Relaxed crystal structures

Cd2Zn2Te3Se (C2), relaxed in HSEsol:
{"group": "C2", "cell": {"a": 13.656, "b": 6.188, "c": 6.179, "beta": 116.41}, "sites": [["Cd", "4c", 0.121, 0, 0.8611], ["Zn", "4c", 0.1199, 0.4769, 0.3827], ["Te", "2a", 0, 0.7131, 0], ["Te", "4c", 0.2501, 0.2366, 0.2733], ["Se", "2b", 0, 0.2605, 0.5]]}

Cd7Zn8SnTe12Se4 (P1), relaxed in HSEsol:
{"group": "P1", "cell": {"a": 8.773, "b": 13.644, "c": 8.759, "alpha": 108.42, "beta": 90.06, "gamma": 72.97}, "sites": [["Sn", "1a", 0.1358, 0.3716, 0.3129], ["Cd", "1a", 0.073, 0.1239, 0.9273], ["Cd", "1a", 0.4284, 0.8784, 0.5668], ["Cd", "1a", 0.3126, 0.6182, 0.183], ["Cd", "1a", 0.6789, 0.3794, 0.8186], ["Cd", "1a", 0.5863, 0.1155, 0.428], ["Cd", "1a", 0.9301, 0.8785, 0.0689], ["Cd", "1a", 0.8014, 0.6301, 0.6973], ["Zn", "1a", 0.2044, 0.3802, 0.8218], ["Zn", "1a", 0.0734, 0.1215, 0.4562], ["Zn", "1a", 0.4378, 0.8865, 0.071], ["Zn", "1a", 0.3126, 0.6175, 0.7006], ["Zn", "1a", 0.6844, 0.3837, 0.3209], ["Zn", "1a", 0.5883, 0.1127, 0.9448], ["Zn", "1a", 0.9571, 0.876, 0.5672], ["Zn", "1a", 0.8011, 0.6283, 0.2019], ["Te", "1a", 0.6533, -0.0069, 0.6377], ["Te", "1a", 0.7749, 0.2531, 0.4948], ["Te", "1a", 0.2656, 0.2416, 0.5243], ["Te", "1a", 0.8954, 0.5003, 0.8964], ["Te", "1a", 0.0166, 0.7488, 0.7456], ["Te", "1a", 0.4805, 0.7547, 0.7719], ["Te", "1a", 0.1358, 0.0068, 0.1452], ["Te", "1a", 0.2916, 0.2407, 0.9806], ["Te", "1a", 0.7516, 0.2517, 0.0186], ["Te", "1a", 0.3732, 0.4914, 0.3901], ["Te", "1a", 0.5039, 0.7549, 0.2406], ["Te", "1a", 0.9932, 0.7488, 0.2657], ["Se", "1a", 0.1209, -0.0004, 0.6189], ["Se", "1a", 0.3722, 0.5, 0.8705], ["Se", "1a", 0.6222, -0.0023, 0.1172], ["Se", "1a", 0.8014, 0.5301, 0.3884]]}

CaCd8Zn7Te12Se4 (P1), relaxed in HSEsol:
{"group": "P1", "cell": {"a": 8.823, "b": 13.865, "c": 8.78, "alpha": 108.12, "beta": 89.95, "gamma": 71.32}, "sites": [["Cd", "1a", 0.1801, 0.379, 0.3189], ["Cd", "1a", 0.0619, 0.1186, 0.9343], ["Cd", "1a", 0.4254, 0.8955, 0.5771], ["Cd", "1a", 0.3246, 0.6324, 0.1964], ["Cd", "1a", 0.688, 0.3817, 0.821], ["Cd", "1a", 0.5748, 0.1199, 0.4241], ["Cd", "1a", 0.9343, 0.8704, 0.0651], ["Cd", "1a", 0.8136, 0.6274, 0.679], ["Ca", "1a", 0.219, 0.388, 0.8206], ["Zn", "1a", 0.0623, 0.1156, 0.4433], ["Zn", "1a", 0.4523, 0.883, 0.0713], ["Zn", "1a", 0.3276, 0.6311, 0.7004], ["Zn", "1a", 0.7014, 0.3829, 0.3216], ["Zn", "1a", 0.576, 0.1179, 0.9588], ["Zn", "1a", 0.9519, 0.882, 0.5713], ["Zn", "1a", 0.8123, 0.6268, 0.2137], ["Te", "1a", 0.646, 0.0065, 0.6466], ["Te", "1a", 0.7648, 0.2528, 0.4958], ["Te", "1a", 0.2468, 0.2349, 0.4919], ["Te", "1a", 0.8706, 0.5163, 0.9034], ["Te", "1a", 0.02, 0.749, 0.7404], ["Te", "1a", 0.4941, 0.7622, 0.7661], ["Te", "1a", 0.1388, -0.0067, 0.1385], ["Te", "1a", 0.2718, 0.2359, 1.0048], ["Te", "1a", 0.7409, 0.2533, 0.0205], ["Te", "1a", 0.3914, 0.5017, 0.395], ["Te", "1a", 0.5161, 0.762, 0.2583], ["Te", "1a", 0.9956, 0.7494, 0.2725], ["Se", "1a", 0.1123, 0.0038, 0.6213], ["Se", "1a", 0.3943, 0.5254, 0.8832], ["Se", "1a", 0.6279, -0.0047, 0.118], ["Se", "1a", 0.8684, 0.5014, 0.3714]]}

HgCd7Zn8Te12Se4 (P1), relaxed in HSEsol:
{"group": "P1", "cell": {"a": 8.741, "b": 13.667, "c": 8.755, "alpha": 108.43, "beta": 89.98, "gamma": 71.6}, "sites": [["Hg", "1a", 0.187, 0.3754, 0.3166], ["Cd", "1a", 0.0679, 0.1209, 0.9306], ["Cd", "1a", 0.4304, 0.8785, 0.5686], ["Cd", "1a", 0.3184, 0.6216, 0.1802], ["Cd", "1a", 0.6811, 0.3784, 0.8186], ["Cd", "1a", 0.5691, 0.1209, 0.4306], ["Cd", "1a", 0.9306, 0.8786, 0.0686], ["Cd", "1a", 0.8192, 0.6206, 0.6793], ["Zn", "1a", 0.2018, 0.3814, 0.82], ["Zn", "1a", 0.069, 0.1196, 0.4523], ["Zn", "1a", 0.4529, 0.88, 0.0696], ["Zn", "1a", 0.3193, 0.62, 0.703], ["Zn", "1a", 0.7033, 0.3806, 0.3199], ["Zn", "1a", 0.5699, 0.1196, 0.9525], ["Zn", "1a", 0.9528, 0.88, 0.5696], ["Zn", "1a", 0.8201, 0.6193, 0.2032], ["Te", "1a", 0.6428, -0.0002, 0.6429], ["Te", "1a", 0.7674, 0.25, 0.4939], ["Te", "1a", 0.2441, 0.2498, 0.519], ["Te", "1a", 0.8924, 0.5005, 0.893], ["Te", "1a", 0.0175, 0.7499, 0.7441], ["Te", "1a", 0.4942, 0.7501, 0.7677], ["Te", "1a", 0.1429, 0, 0.1428], ["Te", "1a", 0.2677, 0.2492, 0.9916], ["Te", "1a", 0.7436, 0.2504, 0.0182], ["Te", "1a", 0.3932, 0.5009, 0.393], ["Te", "1a", 0.5181, 0.7499, 0.2441], ["Te", "1a", 0.9938, 0.7502, 0.2678], ["Se", "1a", 0.1192, 0, 0.6193], ["Se", "1a", 0.3698, 0.5001, 0.8693], ["Se", "1a", 0.6192, 0.0001, 0.1194], ["Se", "1a", 0.871, 0.4993, 0.3689]]}

Cd8Zn8Te12Se3S (C2), relaxed in HSEsol:
{"group": "C2", "cell": {"a": 12.336, "b": 12.348, "c": 13.605, "beta": 116.48}, "sites": [["Cd", "4c", 0.1759, 0, 0.6171], ["Cd", "4c", 0.181, 0.2544, 0.1203], ["Cd", "4c", 0.1815, 0.5039, 0.6215], ["Cd", "4c", 0.181, 0.7533, 0.1238], ["Zn", "4c", 0.0563, 0.7691, 0.3854], ["Zn", "4c", 0.0569, 0.5165, 0.8782], ["Zn", "4c", 0.0592, 0.015, 0.8806], ["Zn", "4c", 0.0591, 0.2648, 0.3805], ["Te", "4c", 0.1125, 0.6371, 0.7483], ["Te", "4c", 0.1117, 0.8851, 0.2517], ["Te", "4c", 0.1128, 0.1337, 0.7483], ["Te", "4c", 0.115, 0.3854, 0.2511], ["Te", "4c", 0.2489, 0.3973, 0.9972], ["Te", "4c", 0.2492, 0.6473, 0.4991], ["Se", "2a", 0, 0.1237, 0], ["Se", "2a", 0, 0.624, 0], ["Se", "2b", 0, 0.3737, 0.5], ["S", "2b", 0, 0.8735, 0.5]]}

Cd8Zn7BeTe12Se4 (P1), relaxed in HSEsol:
{"group": "P1", "cell": {"a": 8.701, "b": 13.563, "c": 8.72, "alpha": 108.47, "beta": 89.93, "gamma": 71.68}, "sites": [["Cd", "1a", 0.1801, 0.379, 0.3189], ["Cd", "1a", 0.0707, 0.1257, 0.9294], ["Cd", "1a", 0.4318, 0.8738, 0.5662], ["Cd", "1a", 0.3142, 0.6196, 0.1753], ["Cd", "1a", 0.6782, 0.3806, 0.8196], ["Cd", "1a", 0.5616, 0.1254, 0.435], ["Cd", "1a", 0.9257, 0.8872, 0.0728], ["Cd", "1a", 0.8211, 0.62, 0.6835], ["Be", "1a", 0.202, 0.3829, 0.8212], ["Zn", "1a", 0.0714, 0.1251, 0.4589], ["Zn", "1a", 0.4508, 0.8817, 0.0703], ["Zn", "1a", 0.3139, 0.618, 0.7051], ["Zn", "1a", 0.7013, 0.3825, 0.3208], ["Zn", "1a", 0.5623, 0.1247, 0.9507], ["Zn", "1a", 0.9511, 0.8824, 0.5705], ["Zn", "1a", 0.8232, 0.6185, 0.1972], ["Te", "1a", 0.6394, 0.0002, 0.6424], ["Te", "1a", 0.7666, 0.2515, 0.4947], ["Te", "1a", 0.2392, 0.2614, 0.5364], ["Te", "1a", 0.9084, 0.4932, 0.8888], ["Te", "1a", 0.0147, 0.7537, 0.7482], ["Te", "1a", 0.4936, 0.7471, 0.7698], ["Te", "1a", 0.1428, 0.0067, 0.1465], ["Te", "1a", 0.2624, 0.261, 0.9866], ["Te", "1a", 0.7433, 0.2518, 0.0186], ["Te", "1a", 0.391, 0.5022, 0.3935], ["Te", "1a", 0.5182, 0.7468, 0.2388], ["Te", "1a", 0.9915, 0.7539, 0.267], ["Se", "1a", 0.1214, 0.0007, 0.6195], ["Se", "1a", 0.3578, 0.4922, 0.8653], ["Se", "1a", 0.6121, 0.0061, 0.1215], ["Se", "1a", 0.8691, 0.5021, 0.37]]}

MgCd8Zn7Te12Se4 (P1), relaxed in HSEsol:
{"group": "P1", "cell": {"a": 8.779, "b": 13.729, "c": 8.76, "alpha": 108.31, "beta": 89.95, "gamma": 71.55}, "sites": [["Cd", "1a", 0.1801, 0.379, 0.3189], ["Cd", "1a", 0.067, 0.1203, 0.9317], ["Cd", "1a", 0.428, 0.8846, 0.5717], ["Cd", "1a", 0.3206, 0.6245, 0.1852], ["Cd", "1a", 0.6818, 0.3791, 0.8191], ["Cd", "1a", 0.5713, 0.1204, 0.4279], ["Cd", "1a", 0.932, 0.8754, 0.0671], ["Cd", "1a", 0.8164, 0.6234, 0.6796], ["Mg", "1a", 0.2056, 0.3833, 0.8209], ["Zn", "1a", 0.0675, 0.1182, 0.4488], ["Zn", "1a", 0.4522, 0.881, 0.0702], ["Zn", "1a", 0.3224, 0.6234, 0.7011], ["Zn", "1a", 0.7023, 0.3809, 0.32], ["Zn", "1a", 0.5729, 0.1185, 0.9547], ["Zn", "1a", 0.9522, 0.8806, 0.5699], ["Zn", "1a", 0.8161, 0.6223, 0.2065], ["Te", "1a", 0.644, 0.0018, 0.6439], ["Te", "1a", 0.7672, 0.2505, 0.4943], ["Te", "1a", 0.2457, 0.2447, 0.5083], ["Te", "1a", 0.8823, 0.5059, 0.8966], ["Te", "1a", 0.0186, 0.7492, 0.7423], ["Te", "1a", 0.4937, 0.7542, 0.7671], ["Te", "1a", 0.1415, -0.0026, 0.1409], ["Te", "1a", 0.2706, 0.2446, 0.9984], ["Te", "1a", 0.7437, 0.2508, 0.0186], ["Te", "1a", 0.3927, 0.5002, 0.393], ["Te", "1a", 0.5164, 0.754, 0.2491], ["Te", "1a", 0.9946, 0.7494, 0.2691], ["Se", "1a", 0.1165, 0.0014, 0.6199], ["Se", "1a", 0.3764, 0.5077, 0.8729], ["Se", "1a", 0.6227, -0.0023, 0.1187], ["Se", "1a", 0.869, 0.5003, 0.3698]]}

SrCd7Zn8Te12Se4 (P1), relaxed in HSEsol:
{"group": "P1", "cell": {"a": 8.712, "b": 13.598, "c": 8.821, "alpha": 108.65, "beta": 89.99, "gamma": 73.34}, "sites": [["Sr", "1a", 0.0623, 0.3342, 0.296], ["Cd", "1a", 0.081, 0.1205, 0.9129], ["Cd", "1a", 0.4329, 0.8771, 0.5653], ["Cd", "1a", 0.3118, 0.6135, 0.1891], ["Cd", "1a", 0.6773, 0.3804, 0.8202], ["Cd", "1a", 0.5863, 0.1154, 0.4257], ["Cd", "1a", 0.9301, 0.8803, 0.0695], ["Cd", "1a", 0.8005, 0.6301, 0.6976], ["Zn", "1a", 0.2086, 0.3792, 0.8232], ["Zn", "1a", 0.0779, 0.1199, 0.4627], ["Zn", "1a", 0.4364, 0.8862, 0.0697], ["Zn", "1a", 0.3132, 0.6131, 0.6905], ["Zn", "1a", 0.6467, 0.396, 0.3268], ["Zn", "1a", 0.5876, 0.1146, 0.947], ["Zn", "1a", 0.952, 0.8723, 0.5666], ["Zn", "1a", 0.799, 0.6297, 0.1988], ["Te", "1a", 0.6532, -0.0032, 0.6395], ["Te", "1a", 0.7749, 0.2575, 0.4938], ["Te", "1a", 0.2685, 0.2407, 0.5308], ["Te", "1a", 0.897, 0.5006, 0.8956], ["Te", "1a", 0.0163, 0.7496, 0.7482], ["Te", "1a", 0.4786, 0.7546, 0.7706], ["Te", "1a", 0.135, 0.0125, 0.1461], ["Te", "1a", 0.2929, 0.2439, 0.9842], ["Te", "1a", 0.7552, 0.2552, 0.0243], ["Te", "1a", 0.3399, 0.486, 0.3884], ["Te", "1a", 0.5002, 0.7551, 0.2395], ["Te", "1a", 0.992, 0.7503, 0.2645], ["Se", "1a", 0.1209, -0.0058, 0.6138], ["Se", "1a", 0.3721, 0.5026, 0.8723], ["Se", "1a", 0.6221, -0.0013, 0.1166], ["Se", "1a", 0.7926, 0.5317, 0.3869]]}

CaCd7Zn8Te12Se4 (P1), no spin, relaxed in HSEsol:
{"group": "P1", "cell": {"a": 8.823, "b": 13.677, "c": 8.781, "alpha": 108.4, "beta": 89.95, "gamma": 71.81}, "sites": [["Ca", "1a", 0.1563, 0.3867, 0.3193], ["Cd", "1a", 0.0683, 0.1215, 0.9262], ["Cd", "1a", 0.4293, 0.8808, 0.5688], ["Cd", "1a", 0.319, 0.6228, 0.1803], ["Cd", "1a", 0.6789, 0.3804, 0.8189], ["Cd", "1a", 0.5737, 0.1205, 0.4309], ["Cd", "1a", 0.9301, 0.8798, 0.0687], ["Cd", "1a", 0.8087, 0.6278, 0.69], ["Zn", "1a", 0.205, 0.378, 0.8178], ["Zn", "1a", 0.0684, 0.1194, 0.4551], ["Zn", "1a", 0.4462, 0.8875, 0.0722], ["Zn", "1a", 0.3197, 0.6222, 0.7061], ["Zn", "1a", 0.6949, 0.383, 0.3205], ["Zn", "1a", 0.5774, 0.1174, 0.9474], ["Zn", "1a", 0.954, 0.8769, 0.5672], ["Zn", "1a", 0.809, 0.6264, 0.199], ["Te", "1a", 0.6483, -0.0031, 0.6395], ["Te", "1a", 0.7688, 0.2517, 0.4946], ["Te", "1a", 0.2502, 0.2433, 0.5208], ["Te", "1a", 0.8939, 0.4998, 0.8926], ["Te", "1a", 0.0178, 0.7491, 0.745], ["Te", "1a", 0.4878, 0.7561, 0.7732], ["Te", "1a", 0.1382, 0.0037, 0.1437], ["Te", "1a", 0.2771, 0.2421, 0.9814], ["Te", "1a", 0.7458, 0.2516, 0.0179], ["Te", "1a", 0.394, 0.5053, 0.3968], ["Te", "1a", 0.511, 0.7559, 0.2426], ["Te", "1a", 0.9945, 0.7492, 0.265], ["Se", "1a", 0.1182, -0.0023, 0.6178], ["Se", "1a", 0.3693, 0.5003, 0.8698], ["Se", "1a", 0.6213, 0.0013, 0.1191], ["Se", "1a", 0.837, 0.5163, 0.3771]]}
